Relaxed structures: R-3m KNdTe2(10-14) on P4/nmm LaOBr(001)

2 cells of KNdTe2(10-14) on 5 of LaOBr(001), with [20-2-1] along [120]; the film is strained by +0.8% and −4.5% in the plane and +1.0% along its normal. The learned potential PET-MAD placed the film on the substrate, for up to three pairs of terminations. DFT then relaxed up to 6 Å on each side of the interface, with the rest of the substrate held and the rest of the film rigid, and the same atoms of each slab alone.

The interface (30 Br, 14 K, 30 La, 14 Nd, 30 O and 28 Te atoms), relaxed in r2SCAN+rVV10:
146
Lattice="4.1433 8.2866 0 -8.2866 4.1433 0 0 0 57.6" pbc="T T F"
Br -6.216 4.146 6.699
Br -2.073 4.146 6.699
Br 2.07 4.146 6.699
Br -2.073 8.29 6.699
Br 2.07 8.29 6.699
La -4.14 2.072 8.287
La 0.003 2.072 8.287
La -4.14 6.215 8.287
La 0.003 6.215 8.287
La -4.14 10.358 8.287
O -2.067 2.072 9.482
O -8.28 4.145 9.484
O -4.136 4.145 9.484
O 0.007 4.145 9.484
O -6.21 6.216 9.482
O -2.067 6.216 9.482
O 2.076 6.216 9.482
O -4.136 8.289 9.484
O 0.007 8.289 9.484
O -2.067 10.359 9.482
La -6.214 4.146 10.685
La -2.071 4.146 10.685
La 2.073 4.146 10.685
La -2.07 8.289 10.685
La 2.073 8.289 10.685
Br -4.143 2.072 12.176
Br 0 2.072 12.176
Br -4.143 6.215 12.176
Br 0 6.215 12.176
Br -4.143 10.358 12.176
Br -6.215 4.143 14.201
Br -2.072 4.143 14.201
Br 2.072 4.143 14.201
Br -2.072 8.287 14.201
Br 2.072 8.287 14.201
La -4.143 2.072 15.695
La 0 2.072 15.695
La -4.143 6.215 15.695
La 0 6.215 15.695
La -4.143 10.358 15.695
O 0 0 16.889
O -2.072 2.072 16.889
O -4.143 4.143 16.889
O 0 4.143 16.889
O -6.215 6.215 16.889
O -2.072 6.215 16.889
O 2.072 6.215 16.889
O -4.143 8.287 16.889
O 0 8.287 16.889
O -2.072 10.358 16.889
La -6.215 4.143 18.084
La -2.072 4.143 18.084
La 2.072 4.143 18.084
La -2.072 8.287 18.084
La 2.072 8.287 18.084
Br -4.143 2.072 19.577
Br 0 2.072 19.577
Br -4.143 6.215 19.577
Br 0 6.215 19.577
Br -4.143 10.358 19.577
Br -6.215 4.143 21.602
Br -2.072 4.143 21.602
Br 2.072 4.143 21.602
Br -2.072 8.287 21.602
Br 2.072 8.287 21.602
La -0.001 2.062 23.098
La -4.142 6.219 23.071
La 0.015 6.23 23.098
La 0.01 10.346 23.103
La -4.152 10.366 23.11
O -4.14 4.143 24.246
O -2.047 2.063 24.283
O 0.007 4.161 24.287
O -6.217 6.209 24.26
O -2.067 6.225 24.273
O 2.07 6.227 24.337
O -4.15 8.287 24.278
O 0.013 8.286 24.305
O -2.079 10.355 24.298
O -4.146 12.418 24.335
La -2.07 4.152 25.445
La -6.194 4.145 25.466
La -6.211 8.272 25.473
La -2.075 8.282 25.476
La 2.074 8.298 25.549
Br -4.045 2.131 26.956
Br 0.076 2.144 27.041
Br -4.202 6.146 26.978
Br -0.128 6.335 27.133
Br -4.157 10.19 27.125
Te 2.618 8.404 29.973
K -6.559 5.501 30.232
K -2.414 3.414 30.276
Te -1.47 10.501 30.314
Te 0.819 4.611 30.525
Te -3.342 6.735 30.542
Nd -0.316 7.601 30.542
Nd -4.436 9.723 30.53
Te -0.291 7.59 33.616
K 2.885 8.805 33.614
Te -4.456 9.686 33.62
Nd 0.8 4.607 33.696
Nd -3.349 6.697 33.71
K -1.263 10.851 33.754
Te -2.232 3.752 33.857
Te -6.367 5.81 33.856
Te 0.845 4.724 36.887
Te -3.298 6.796 36.887
Nd -2.177 3.825 37.054
Nd -6.321 5.896 37.054
K -0.104 7.969 37.053
K -4.247 10.04 37.053
Te -1.052 0.857 37.223
Te -5.196 2.928 37.223
Te -2.157 3.898 40.251
Te -6.301 5.97 40.251
Nd -1.036 0.927 40.419
Nd -5.18 2.999 40.419
K 1.037 5.072 40.417
K -3.106 7.143 40.417
Te 0.089 8.318 40.587
Te -4.055 10.389 40.587
Te -1.016 1.001 43.615
Te -5.16 3.073 43.615
K -1.965 4.246 43.782
K -6.108 6.318 43.782
Nd 0.104 8.388 43.783
Nd -4.039 10.46 43.783
Te 1.23 5.42 43.952
Te -2.914 7.492 43.952
Te 0.126 8.403 47.045
Te -4.017 10.475 47.045
K -0.86 1.262 47.214
K -5.003 3.334 47.214
Te -1.833 4.49 47.248
Nd 1.226 5.432 47.206
Te -5.976 6.562 47.248
Nd -2.918 7.504 47.206
Nd -1.878 4.4 50.381
Te 1.19 5.355 50.441
Nd -6.021 6.472 50.381
Te -2.953 7.426 50.441
K 0.241 8.643 50.609
K -3.902 10.714 50.609
Te -0.719 1.542 50.835
Te -4.862 3.613 50.835

The strained slab of R-3m KNdTe2(10-14) alone (14 K, 14 Nd and 28 Te atoms), relaxed in r2SCAN+rVV10:
56
Lattice="4.1433 8.2866 0 -8.2866 4.1433 0 0 0 34.56" pbc="T T F"
Te 2.713 8.406 6.961
Te -1.43 10.478 6.965
K -2.368 3.423 7.059
K -6.512 5.495 7.064
Te 0.839 4.658 7.354
Te -3.304 6.73 7.354
Nd -0.256 7.648 7.46
Nd -4.399 9.72 7.46
Nd 0.791 4.561 10.539
Nd -3.352 6.632 10.539
Te -0.298 7.561 10.512
K 2.89 8.758 10.509
Te -4.442 9.632 10.512
K -1.253 10.829 10.513
Te -2.229 3.699 10.696
Te -6.372 5.77 10.696
Te 0.81 4.615 13.739
Te -3.334 6.686 13.739
Nd -2.213 3.715 13.907
Nd -6.356 5.787 13.907
K -0.139 7.86 13.906
K -4.282 9.931 13.906
Te -1.088 0.747 14.076
Te -5.231 2.819 14.076
Te -2.193 3.789 17.104
Te -6.336 5.861 17.104
Nd -1.072 0.818 17.271
Nd -5.215 2.89 17.271
K 1.002 4.962 17.27
K -3.141 7.034 17.27
Te 0.053 8.208 17.44
Te -4.09 10.28 17.44
Te -1.052 0.892 20.468
Te -5.195 2.963 20.468
K -2 4.136 20.634
K -6.144 6.208 20.634
Nd 0.069 8.279 20.635
Nd -4.074 10.351 20.635
Te 1.194 5.311 20.804
Te -2.949 7.382 20.804
Te 0.091 8.294 23.898
Te -4.053 10.365 23.898
K -0.896 1.153 24.066
K -5.039 3.224 24.066
Te -1.869 4.38 24.101
Nd 1.19 5.323 24.058
Te -6.012 6.452 24.101
Nd -2.953 7.394 24.058
Nd -1.913 4.291 27.233
Nd -6.056 6.363 27.233
Te 1.155 5.245 27.293
Te -2.988 7.317 27.293
K 0.206 8.533 27.462
K -3.938 10.605 27.462
Te -0.755 1.432 27.687
Te -4.898 3.504 27.687
